Relaxed structures from a DFT study of these cases:
- a regular C-C bond with added 2 H near the interface of SiO2 on the polar faces of 4H-SiC (model 4)
- a regular C-C bond near the interface of SiO2 on the polar faces of 4H-SiC (model 4)

They can include metastable forms and reference structures, such as a clean host or a free molecule. Learned potentials proposed many of the starting structures, and made any amorphous part.

A periodic cell (C92H10O62Si118, charge +2), relaxed in r2SCAN:
282
Lattice="11.0972 0 0 -0.4268 11.089 0 -0.2095 -0.4619 25.8273" pbc="T T T"
C 8.894 4.128 0.642
C 10.225 9.218 0.555
C 1.653 0.399 0.707
C 9.747 1.13 0.716
C 6.724 1.924 0.689
C 0.77 3.335 0.71
C 7.184 9.97 0.676
C 4.189 10.674 0.738
C 3.778 2.582 0.827
C 5.931 4.723 0.806
C 2.955 5.542 0.776
C -0.035 6.286 0.761
C 8.056 7.039 0.787
C 5.08 7.744 0.822
C 2.19 8.569 0.763
Si 6.325 0.159 1.249
Si 8.929 10.465 1.247
Si 0.36 1.614 1.338
Si 8.462 2.379 1.292
Si 2.487 3.825 1.347
Si 10.603 4.576 1.335
Si 1.688 6.796 1.298
Si 9.779 7.527 1.305
Si 0.813 9.755 1.307
Si 3.357 0.849 1.368
Si 7.638 5.312 1.365
Si 4.654 6.014 1.354
Si 6.78 8.246 1.374
Si 5.455 3.064 1.51
Si 3.851 8.979 1.507
C 6.36 0.137 3.195
C 0.373 1.608 3.233
C 8.482 2.359 3.212
C 10.612 4.568 3.235
C 1.672 6.801 3.219
C 9.774 7.534 3.218
C 0.804 9.736 3.215
C 8.921 10.471 3.18
C 3.364 0.856 3.264
C 5.487 3.07 3.349
C 2.5 3.823 3.254
C 7.635 5.304 3.261
C 4.666 6.027 3.262
C 6.786 8.267 3.263
C 3.819 8.995 3.346
Si 9.76 1.113 3.831
Si -0.044 6.302 3.838
Si 10.193 9.249 3.842
Si 7.212 9.996 3.838
Si 1.651 0.372 3.857
Si 6.791 1.843 3.876
Si 3.769 2.583 3.9
Si 0.792 3.335 3.858
Si 8.914 4.072 3.864
Si 5.936 4.809 3.901
Si 2.942 5.553 3.853
Si 8.072 7.035 3.865
Si 5.096 7.753 3.904
Si 2.085 8.509 3.874
Si 4.239 10.736 3.885
C 9.761 1.114 5.743
C -0.05 6.296 5.742
C 10.192 9.255 5.745
C 7.21 9.996 5.749
C 1.654 0.376 5.756
C 6.791 1.849 5.775
C 3.785 2.589 5.784
C 0.795 3.333 5.755
C 8.914 4.068 5.763
C 5.937 4.811 5.785
C 2.94 5.556 5.752
C 8.065 7.031 5.764
C 5.085 7.766 5.786
C 2.08 8.516 5.765
C 4.232 10.734 5.776
Si 11.042 -0.111 6.376
Si 8.066 0.62 6.396
Si 5.083 1.361 6.398
Si 2.074 2.104 6.38
Si 10.188 2.835 6.383
Si 7.215 3.575 6.4
Si 4.222 4.321 6.374
Si 1.227 5.062 6.36
Si 9.342 5.795 6.378
Si 6.358 6.536 6.401
Si 3.368 7.284 6.376
Si 0.371 8.021 6.378
Si 8.486 8.761 6.377
Si 5.51 9.499 6.396
Si 2.516 10.242 6.384
C -0.052 -0.103 8.284
C 8.063 0.623 8.308
C 5.087 1.356 8.305
C 2.08 2.116 8.281
C 10.186 2.834 8.304
C 7.216 3.576 8.313
C 4.225 4.319 8.269
C 1.228 5.063 8.261
C 9.336 5.794 8.283
C 6.345 6.536 8.299
C 3.367 7.29 8.276
C 0.37 8.023 8.285
C 8.481 8.761 8.284
C 5.507 9.501 8.31
C 2.515 10.247 8.288
Si 2.944 5.56 8.834
Si 1.659 0.394 8.891
Si 9.761 1.107 8.934
Si 6.791 1.854 8.935
Si 3.804 2.588 8.858
Si 0.791 3.346 8.88
Si 8.924 4.076 8.93
Si 5.928 4.806 8.901
Si -0.054 6.288 8.881
Si 8.051 7.03 8.89
Si 5.071 7.779 8.912
Si 2.084 8.52 8.888
Si 10.185 9.265 8.894
Si 7.216 9.992 8.931
Si 4.22 10.722 8.931
C 2.954 5.57 10.737
C 1.663 0.413 10.778
C 6.787 1.855 10.848
C 3.808 2.591 10.761
C 0.802 3.364 10.815
C 5.918 4.797 10.805
C -0.05 6.286 10.771
C 8.041 7.027 10.773
C 5.063 7.781 10.826
C 2.083 8.516 10.78
C 10.189 9.271 10.786
C 7.214 9.995 10.846
C 9.756 1.11 10.858
C 8.932 4.079 10.857
C 4.215 10.723 10.853
Si 2.553 3.85 11.165
Si 9.761 7.53 11.342
Si 3.366 0.887 11.438
Si 0.367 1.619 11.427
Si 5.487 3.068 11.44
Si 7.622 5.305 11.417
Si 4.649 6.048 11.391
Si 1.653 6.785 11.357
Si 6.784 8.271 11.434
Si 0.81 9.774 11.37
Si 6.357 0.128 11.482
Si 8.492 2.357 11.495
Si 10.631 4.606 11.505
Si 3.762 8.992 11.481
Si 8.917 10.459 11.519
H 2.107 3.089 12.651
C 1.688 6.706 13.206
C 9.749 7.519 13.168
C 0.848 9.819 13.221
C 0.349 1.641 13.307
C 7.563 5.286 13.322
C 4.595 6.016 13.286
C 6.777 8.252 13.336
C 6.348 0.123 13.389
C 3.405 1.031 13.371
C 8.471 2.365 13.425
C 5.322 3.005 13.383
C 2.64 3.603 13.472
C 3.736 8.976 13.469
C 10.644 4.626 13.552
C 8.916 10.418 13.558
Si 5.822 4.763 13.835
Si 8.099 7.034 13.845
Si 1.665 0.432 13.901
C 3.808 2.538 13.851
Si 2.909 5.493 13.873
Si 5.088 7.718 13.918
Si 9.772 1.101 14.023
Si 6.753 1.845 14.005
Si 8.848 4.114 14.049
Si -0.005 6.502 13.971
Si 1.902 8.445 13.951
Si 10.348 9.119 13.96
Si 4.191 10.753 13.985
Si 0.762 3.289 14.116
Si 7.132 9.948 14.085
H 3.823 2.519 14.945
C 0.385 8.028 15.176
O 1.495 0.473 15.546
O 2.824 5.391 15.504
O 8.409 6.984 15.465
O 5.379 7.459 15.532
O 6.94 1.931 15.637
O 5.582 4.847 15.595
O 4.223 10.689 15.627
O 10.03 1.178 15.66
O 0.791 3.029 15.732
O 8.537 4.351 15.672
O 6.735 9.886 15.713
Si 0.428 1.503 16.242
H 5.648 4.018 16.174
H 0.386 8.086 16.258
Si 8.443 5.752 16.519
Si 5.569 6.294 16.605
Si 5.418 10.244 16.639
Si 2.842 5.481 17.128
Si 6.746 1.861 17.239
O 7.001 6.007 17.314
O 5.565 3.005 17.438
O 9.748 5.722 17.435
O 1.388 6.061 17.506
O 4.235 6.298 17.494
O 6.16 0.419 17.592
O 4.881 9.179 17.75
O 0.543 1.418 17.812
O 3.209 4.095 17.88
O 8.012 2.036 18.224
Si -0.055 6.187 18.277
Si 4.488 3.424 18.634
O -0.372 7.742 18.596
O 10.51 10.361 19.192
Si 0.245 0.848 19.29
Si 4.603 9.555 19.332
O 3.857 2.168 19.352
O 3.955 -0.342 19.51
O 5.415 4.287 19.648
O 0.042 5.198 19.567
Si -0.005 8.924 19.65
O 1.601 8.962 19.731
Si 8.501 1.967 19.805
O 10.116 1.757 19.854
O 6.01 9.91 19.976
O 1.628 0.945 20.123
Si 3.248 0.936 20.184
O 2.242 6.425 20.201
O 4.048 8.279 20.159
O 7.939 3.389 20.382
Si 2.54 7.973 20.608
O 7.906 0.757 20.705
Si 1.089 5.417 20.773
Si 6.458 3.893 20.861
O 8.317 9.312 20.954
O -0.487 8.457 21.12
Si 7.079 10.325 21.082
O 1.838 4.126 21.406
O 5.823 2.598 21.574
O 3.674 1.114 21.738
O 8.568 6.762 21.714
Si 9.174 8.259 21.819
O 6.541 5.157 21.851
O 0.408 6.147 22.042
O 2.16 8.184 22.18
Si 4.603 2.172 22.525
O 6.543 10.062 22.586
Si 7.487 6.116 22.745
O 3.832 3.528 22.948
Si 2.474 4.364 22.907
Si 1.402 7.011 23.03
O 2.633 5.946 23.297
O 6.63 7.38 23.373
O 9.193 8.55 23.423
Si 6.243 8.947 23.733
O 5.231 1.54 23.881
O 8.233 5.181 23.878
O 4.637 9.039 23.943
O 7.673 2.554 24.044
O 2.977 -0.327 24.137
O 0.976 1.43 24.104
O 10.139 3.289 24.086
O 1.511 3.911 24.093
O -0.003 10.052 24.068
O 0.345 7.462 24.17
Si 10.392 8.677 24.52
Si 8.664 3.744 24.573
Si 1.476 0.01 24.675
Si 0.481 2.852 24.689
Si 6.292 2.281 24.862
Si 3.47 9.64 24.872
O 7.04 9.475 25.047
O 5.757 3.841 25.216
O 2.457 8.344 25.2
H 9.545 0.68 25.443
H 2.782 5.091 25.513
H -0.249 5.807 25.493
H 7.809 6.578 25.523
H 3.635 2.133 25.56
H 4.809 7.288 25.557

A periodic cell (C92H10O62Si118, charge +1, net moment 1 μB), relaxed in r2SCAN:
282
Lattice="11.0972 0 0 -0.4268 11.089 0 -0.2095 -0.4619 25.8273" pbc="T T T"
C 10.212 9.212 0.548
C 8.882 4.12 0.636
C 1.644 0.392 0.703
C 9.736 1.122 0.711
C 6.71 1.916 0.68
C 0.759 3.328 0.705
C 7.176 9.958 0.678
C 4.181 10.666 0.736
C 3.766 2.574 0.822
C 5.919 4.712 0.799
C 2.945 5.533 0.772
C -0.046 6.278 0.755
C 8.044 7.031 0.782
C 5.07 7.735 0.821
C 2.185 8.561 0.755
Si 6.314 0.153 1.249
Si 0.349 1.608 1.336
Si 8.447 2.373 1.288
Si 2.474 3.817 1.347
Si 10.59 4.568 1.333
Si 1.677 6.789 1.296
Si 9.767 7.522 1.301
Si 0.8 9.749 1.302
Si 8.92 10.459 1.251
Si 3.346 0.842 1.369
Si 7.626 5.305 1.363
Si 4.642 6.007 1.356
Si 6.769 8.238 1.379
Si 5.442 3.054 1.509
Si 3.842 8.975 1.509
C 6.351 0.128 3.192
C 0.363 1.598 3.228
C 8.47 2.349 3.206
C 2.49 3.813 3.25
C 10.601 4.557 3.23
C 1.662 6.792 3.213
C 9.763 7.525 3.211
C 0.795 9.726 3.208
C 8.912 10.461 3.177
C 3.356 0.847 3.262
C 5.477 3.059 3.345
C 7.623 5.294 3.255
C 4.656 6.017 3.259
C 6.777 8.256 3.262
C 3.811 8.987 3.344
Si 9.751 1.102 3.835
Si -0.053 6.291 3.839
Si 10.185 9.239 3.844
Si 7.205 9.985 3.845
Si 1.643 0.363 3.862
Si 6.781 1.832 3.882
Si 3.76 2.573 3.908
Si 0.783 3.323 3.864
Si 8.903 4.06 3.865
Si 5.925 4.796 3.907
Si 2.933 5.541 3.859
Si 8.062 7.023 3.868
Si 5.088 7.741 3.91
Si 2.077 8.499 3.877
Si 4.232 10.727 3.893
C 9.75 1.103 5.738
C 2.929 5.546 5.748
C -0.061 6.287 5.733
C 10.183 9.247 5.739
C 7.201 9.986 5.746
C 1.646 0.369 5.753
C 6.777 1.837 5.775
C 3.774 2.58 5.784
C 0.783 3.322 5.751
C 8.9 4.058 5.754
C 5.922 4.799 5.783
C 8.053 7.021 5.758
C 5.076 7.756 5.783
C 2.071 8.508 5.759
C 4.225 10.728 5.777
Si 8.056 0.609 6.405
Si 5.068 1.355 6.422
Si 2.067 2.097 6.398
Si 10.176 2.824 6.387
Si 7.202 3.562 6.41
Si 4.208 4.307 6.395
Si 1.216 5.051 6.367
Si 9.332 5.783 6.379
Si 6.348 6.521 6.41
Si 3.358 7.271 6.385
Si 0.364 8.011 6.38
Si 8.479 8.749 6.382
Si 5.502 9.488 6.406
Si 2.51 10.234 6.391
Si 10.61 10.97 6.383
C 1.213 5.054 8.25
C -0.053 -0.109 8.281
C 8.052 0.611 8.305
C 5.066 1.356 8.325
C 2.069 2.113 8.288
C 10.169 2.824 8.286
C 7.199 3.563 8.308
C 4.207 4.307 8.279
C 9.324 5.782 8.271
C 6.333 6.518 8.296
C 3.356 7.278 8.267
C 0.362 8.016 8.273
C 8.476 8.748 8.279
C 5.5 9.489 8.308
C 2.512 10.241 8.283
Si 1.662 0.393 8.909
Si 9.753 1.101 8.939
Si 3.776 2.594 8.934
Si 0.77 3.342 8.899
Si 8.905 4.064 8.931
Si 5.906 4.787 8.926
Si 2.923 5.549 8.867
Si -0.066 6.28 8.88
Si 8.039 7.016 8.894
Si 5.058 7.763 8.92
Si 2.078 8.515 8.889
Si 10.182 9.259 8.898
Si 7.209 9.979 8.939
Si 6.776 1.843 8.956
Si 4.215 10.715 8.951
C 2.92 5.55 10.721
C 1.683 0.41 10.788
C 9.758 1.094 10.844
C 3.766 2.604 10.833
C 0.751 3.355 10.777
C 8.902 4.068 10.834
C 5.895 4.767 10.817
C -0.064 6.282 10.753
C 8.033 7.008 10.762
C 5.057 7.755 10.811
C 2.079 8.518 10.763
C 10.195 9.266 10.777
C 7.221 9.971 10.839
C 6.781 1.835 10.855
C 4.224 10.705 10.858
Si 1.647 6.786 11.344
Si 9.752 7.526 11.335
Si 0.376 1.626 11.42
Si 2.447 3.858 11.381
Si 7.591 5.286 11.431
Si 4.609 6.018 11.402
Si 6.774 8.246 11.435
Si 0.817 9.78 11.38
Si 6.37 0.104 11.498
Si 3.394 0.889 11.491
Si 8.496 2.346 11.493
Si 5.465 3.038 11.504
Si 10.593 4.602 11.49
Si 3.762 8.966 11.481
Si 8.922 10.451 11.52
C 2.311 3.97 13.219
C 1.65 6.799 13.179
C 9.735 7.539 13.15
C 0.86 9.853 13.226
C 0.399 1.642 13.277
C 7.533 5.268 13.311
C 4.58 5.984 13.271
C 6.783 8.223 13.322
C 6.398 0.078 13.397
C 3.52 0.894 13.427
C 8.548 2.35 13.407
C 5.465 2.916 13.439
C 3.753 8.896 13.438
H 3.056 3.269 13.532
C 10.559 4.661 13.495
C 8.944 10.419 13.543
Si 8.098 7.002 13.833
Si 1.73 0.457 13.914
Si 5.797 4.728 13.94
Si 2.856 5.586 13.866
Si -0.021 6.516 13.943
Si 5.101 7.654 13.931
Si 1.893 8.467 13.947
Si 9.841 1.102 14.008
Si 6.882 1.805 14.026
Si 0.74 3.369 13.962
Si 8.833 4.124 14.034
Si 10.361 9.126 13.95
Si 4.254 10.603 13.983
Si 7.181 9.902 14.079
C 4.321 2.064 14.2
H 3.66 2.699 14.787
H 4.816 1.573 15.046
C 0.376 8.038 15.17
O 8.438 6.962 15.441
O 2.794 5.498 15.495
O 5.377 7.479 15.548
O 1.56 0.533 15.554
O 10.095 1.197 15.64
O 0.838 3.089 15.602
O 5.617 4.876 15.561
O 4.297 10.479 15.622
O 7.071 1.855 15.653
O 8.577 4.337 15.66
O 6.84 9.804 15.709
Si 0.487 1.595 16.195
H 0.352 8.095 16.252
Si 8.445 5.734 16.508
Si 5.591 6.195 16.533
Si 5.514 10.112 16.638
Si 2.889 5.489 17.11
Si 6.781 1.787 17.243
O 7.031 6.015 17.307
O 9.774 5.73 17.41
O 5.56 2.8 17.536
O 1.433 6.062 17.549
O 4.281 6.277 17.488
O 6.273 0.302 17.555
O 0.576 1.517 17.781
O 3.237 4.069 17.811
O 4.953 9.115 17.806
O 8.048 1.974 18.241
Si -0.034 6.203 18.246
Si 4.499 3.395 18.598
O -0.344 7.769 18.557
O 10.515 10.394 19.116
Si 0.259 0.887 19.234
Si 4.599 9.597 19.331
O 3.94 -0.29 19.409
O 3.769 2.267 19.45
O 5.419 4.289 19.616
O 0.024 5.248 19.571
Si -0.01 8.96 19.603
O 10.146 1.783 19.846
Si 8.527 1.965 19.807
O 1.591 9.006 19.754
O 5.944 10.039 20.049
O 1.613 0.928 20.118
Si 3.232 0.948 20.162
O 2.242 6.467 20.24
O 4.035 8.358 20.219
O 7.939 3.383 20.38
Si 2.527 8.02 20.631
O 7.985 0.768 20.77
Si 6.448 3.888 20.821
Si 1.072 5.457 20.768
O 8.247 9.268 20.933
O 10.578 8.492 21.071
Si 7.078 10.355 21.108
O 1.798 4.152 21.403
O 5.814 2.602 21.564
O 3.685 1.056 21.728
O 8.579 6.743 21.709
O 6.536 5.144 21.837
Si 9.158 8.253 21.783
O 0.387 6.178 22.048
O 2.139 8.214 22.211
Si 4.586 2.154 22.491
O 6.575 10.082 22.628
Si 7.483 6.101 22.723
O 3.791 3.498 22.926
Si 2.452 4.365 22.891
Si 1.393 7.019 23.034
O 2.619 5.946 23.297
O 6.635 7.373 23.361
O 9.194 8.551 23.394
Si 6.255 8.938 23.731
O 5.212 1.54 23.867
O 8.222 5.171 23.874
O 7.659 2.544 24.045
O 4.647 9.032 23.951
O 2.972 -0.34 24.139
O 0.983 1.43 24.104
O 10.126 3.271 24.086
O 1.493 3.919 24.09
O -0.017 10.055 24.069
O 0.341 7.463 24.188
Si 10.377 8.674 24.503
Si 8.651 3.736 24.563
Si 1.471 0.004 24.669
Si 0.475 2.849 24.681
Si 6.271 2.274 24.846
Si 3.47 9.63 24.866
O 7.049 9.443 25.059
O 5.739 3.835 25.212
O 2.457 8.332 25.2
H 9.534 0.669 25.439
H 2.771 5.081 25.508
H -0.258 5.799 25.487
H 7.794 6.57 25.517
H 3.623 2.123 25.555
H 4.803 7.281 25.556

A periodic cell (C92H10O62Si118, charge -2), relaxed in r2SCAN:
282
Lattice="11.0972 0 0 -0.4268 11.089 0 -0.2095 -0.4619 25.8273" pbc="T T T"
C 10.217 9.216 0.543
C 8.886 4.124 0.632
C 1.649 0.396 0.702
C 9.74 1.125 0.709
C 6.713 1.919 0.675
C 0.764 3.332 0.701
C 7.181 9.963 0.683
C 4.184 10.668 0.73
C 3.771 2.577 0.82
C 5.922 4.717 0.801
C 2.949 5.536 0.768
C -0.041 6.282 0.751
C 8.048 7.034 0.781
C 5.074 7.739 0.817
C 2.186 8.563 0.753
Si 6.319 0.153 1.256
Si 0.353 1.61 1.343
Si 8.453 2.374 1.296
Si 10.596 4.573 1.339
Si 1.683 6.791 1.303
Si 9.772 7.523 1.307
Si 0.809 9.748 1.308
Si 8.923 10.462 1.258
Si 3.353 0.844 1.376
Si 2.482 3.82 1.355
Si 7.629 5.307 1.369
Si 4.646 6.009 1.361
Si 6.774 8.24 1.385
Si 5.447 3.058 1.513
Si 3.844 8.974 1.51
C 6.352 0.133 3.188
C 0.367 1.604 3.226
C 8.474 2.353 3.202
C 2.494 3.817 3.247
C 10.606 4.561 3.226
C 1.666 6.795 3.211
C 9.77 7.53 3.209
C 0.8 9.731 3.205
C 8.916 10.465 3.173
C 3.358 0.851 3.26
C 5.481 3.063 3.342
C 7.627 5.297 3.253
C 4.657 6.022 3.256
C 6.78 8.26 3.26
C 3.815 8.992 3.339
Si 9.754 1.105 3.843
Si -0.048 6.294 3.847
Si 7.206 9.991 3.848
Si 1.643 0.368 3.871
Si 6.784 1.834 3.887
Si 3.761 2.579 3.915
Si 0.788 3.33 3.871
Si 8.906 4.065 3.87
Si 5.925 4.803 3.912
Si 2.934 5.545 3.868
Si 8.065 7.029 3.874
Si 5.089 7.747 3.916
Si 2.079 8.505 3.879
Si 10.189 9.248 3.851
Si 4.233 10.732 3.899
C 9.752 1.106 5.735
C 2.93 5.549 5.748
C -0.058 6.29 5.731
C 10.184 9.25 5.737
C 7.202 9.989 5.742
C 1.647 0.371 5.752
C 6.778 1.84 5.768
C 3.772 2.584 5.782
C 0.786 3.324 5.751
C 8.902 4.061 5.75
C 5.922 4.8 5.779
C 8.056 7.024 5.752
C 5.073 7.759 5.78
C 2.069 8.51 5.753
C 4.223 10.732 5.775
Si 8.054 0.614 6.404
Si 5.066 1.362 6.423
Si 2.065 2.096 6.406
Si 10.176 2.827 6.391
Si 7.2 3.566 6.412
Si 4.205 4.312 6.401
Si 1.216 5.055 6.372
Si 9.333 5.789 6.383
Si 6.347 6.524 6.405
Si 3.352 7.276 6.392
Si 0.361 8.015 6.389
Si 8.479 8.752 6.386
Si 5.499 9.492 6.408
Si 2.504 10.235 6.401
Si 10.61 10.972 6.387
C 1.209 5.053 8.25
C -0.059 -0.11 8.279
C 8.047 0.613 8.298
C 5.061 1.363 8.313
C 2.062 2.107 8.292
C 10.165 2.825 8.282
C 7.194 3.565 8.303
C 4.196 4.31 8.281
C 9.322 5.782 8.266
C 6.33 6.516 8.279
C 3.344 7.281 8.266
C 0.359 8.017 8.273
C 8.471 8.75 8.273
C 5.492 9.491 8.299
C 2.502 10.237 8.284
Si 1.659 0.382 8.929
Si 9.751 1.1 8.939
Si 3.771 2.592 8.939
Si 0.767 3.34 8.904
Si 8.902 4.065 8.929
Si 5.901 4.789 8.924
Si 2.915 5.557 8.885
Si -0.064 6.282 8.889
Si 8.034 7.014 8.888
Si 5.054 7.756 8.912
Si 2.07 8.514 8.917
Si 10.183 9.257 8.908
Si 7.204 9.978 8.937
Si 4.207 10.723 8.948
Si 6.771 1.844 8.953
C 2.907 5.564 10.737
C 8.026 7.007 10.746
C 1.678 0.399 10.806
C 9.756 1.095 10.838
C 6.779 1.838 10.847
C 3.759 2.61 10.833
C 0.747 3.353 10.777
C 8.901 4.07 10.824
C 5.891 4.769 10.809
C -0.058 6.289 10.755
C 5.06 7.747 10.78
C 2.087 8.526 10.784
C 10.2 9.266 10.779
C 7.218 9.973 10.826
C 4.222 10.722 10.832
Si 9.75 7.524 11.318
Si 0.379 1.619 11.425
Si 2.444 3.865 11.384
Si 7.59 5.286 11.414
Si 4.605 6.026 11.393
Si 1.645 6.81 11.405
Si 6.766 8.247 11.419
Si 0.824 9.762 11.443
Si 6.365 0.1 11.488
Si 3.393 0.884 11.485
Si 8.496 2.345 11.483
Si 5.464 3.04 11.493
Si 10.594 4.608 11.487
Si 3.799 8.976 11.485
Si 8.924 10.447 11.515
C 9.722 7.53 13.113
C 2.307 3.978 13.218
C 0.402 1.643 13.284
C 7.529 5.264 13.294
C 4.582 5.995 13.264
C 1.639 6.822 13.252
C 6.803 8.222 13.302
C 3.875 8.931 13.327
C 0.847 9.834 13.298
C 6.411 0.101 13.388
C 3.526 0.893 13.417
C 8.55 2.353 13.399
C 5.467 2.925 13.43
H 3.045 3.271 13.533
C 10.547 4.66 13.473
C 8.933 10.424 13.516
Si 8.097 7.005 13.8
Si 1.737 0.437 13.918
Si 0.725 3.382 13.943
Si 5.793 4.741 13.913
Si 2.847 5.606 13.862
Si 5.106 7.689 13.884
Si 4.266 10.59 13.932
Si 9.839 1.094 13.984
Si 6.882 1.814 14.001
Si 8.832 4.128 14.007
Si -0.059 6.534 13.965
Si 10.32 9.101 13.978
Si 7.182 9.91 14.041
C 4.322 2.065 14.189
Si 1.873 8.47 14.223
H 3.662 2.703 14.772
H 4.82 1.57 15.028
C 0.106 7.973 15.224
O 8.355 6.959 15.424
O 5.634 4.888 15.546
O 2.819 5.412 15.497
O 5.373 7.503 15.523
O 1.587 0.584 15.568
O 10.09 1.184 15.63
O 7.066 1.88 15.646
O 0.796 3.121 15.6
O 8.586 4.339 15.648
O 4.311 10.499 15.589
O 6.857 9.82 15.692
Si 0.477 1.616 16.164
H 0.187 8.058 16.296
Si 8.425 5.74 16.479
Si 5.596 6.219 16.493
Si 5.517 10.121 16.588
Si 2.897 5.505 17.089
Si 6.772 1.791 17.22
O 7.019 6.014 17.311
O 9.742 5.746 17.419
O 6.265 0.306 17.539
O 1.436 6.084 17.536
O 4.291 6.287 17.47
O 5.562 2.812 17.551
O 0.552 1.544 17.766
O 4.964 9.131 17.784
O 3.226 4.104 17.86
O 8.034 1.971 18.242
Si -0.041 6.211 18.207
Si 4.502 3.422 18.598
O -0.357 7.763 18.59
O 10.521 10.405 19.113
Si 0.259 0.902 19.207
Si 4.604 9.615 19.293
O 3.94 -0.276 19.398
O 3.787 2.287 19.464
O 0.04 5.251 19.541
O 5.426 4.307 19.628
Si -0.01 8.97 19.6
O 1.592 9.016 19.747
O 10.143 1.781 19.848
Si 8.524 1.964 19.795
O 5.938 10.055 20.043
O 1.616 0.947 20.096
Si 3.236 0.964 20.149
O 2.265 6.475 20.224
O 4.042 8.378 20.193
O 7.945 3.381 20.384
Si 2.539 8.03 20.609
Si 1.084 5.469 20.734
O 7.988 0.771 20.772
Si 6.456 3.896 20.82
O 8.237 9.264 20.925
O -0.514 8.537 21.085
Si 7.072 10.359 21.101
O 1.798 4.163 21.385
O 5.816 2.614 21.569
O 3.686 1.063 21.72
O 8.599 6.755 21.716
O 6.556 5.154 21.834
Si 9.164 8.273 21.788
O 0.398 6.198 22.011
O 2.155 8.22 22.191
Si 4.585 2.161 22.489
O 6.574 10.085 22.621
Si 7.5 6.109 22.726
O 3.78 3.503 22.914
Si 2.44 4.371 22.878
Si 1.395 7.034 23.014
O 2.615 5.952 23.279
O 6.64 7.38 23.348
O 9.192 8.576 23.394
Si 6.254 8.945 23.733
O 5.212 1.55 23.861
O 8.238 5.173 23.867
O 4.645 9.038 23.936
O 7.654 2.554 24.036
O 2.975 -0.337 24.132
O 0.997 1.436 24.099
O 10.123 3.257 24.08
O 1.473 3.927 24.067
O -0.01 10.064 24.065
O 0.333 7.473 24.157
Si 10.379 8.687 24.511
Si 8.654 3.734 24.572
Si 1.479 0.01 24.679
Si 0.475 2.849 24.688
Si 6.272 2.28 24.853
Si 3.471 9.631 24.869
O 7.047 9.447 25.053
O 5.741 3.841 25.205
O 2.456 8.334 25.182
H 9.536 0.673 25.437
H 2.775 5.084 25.505
H -0.255 5.804 25.484
H 7.798 6.575 25.518
H 3.625 2.125 25.553
H 4.807 7.283 25.552
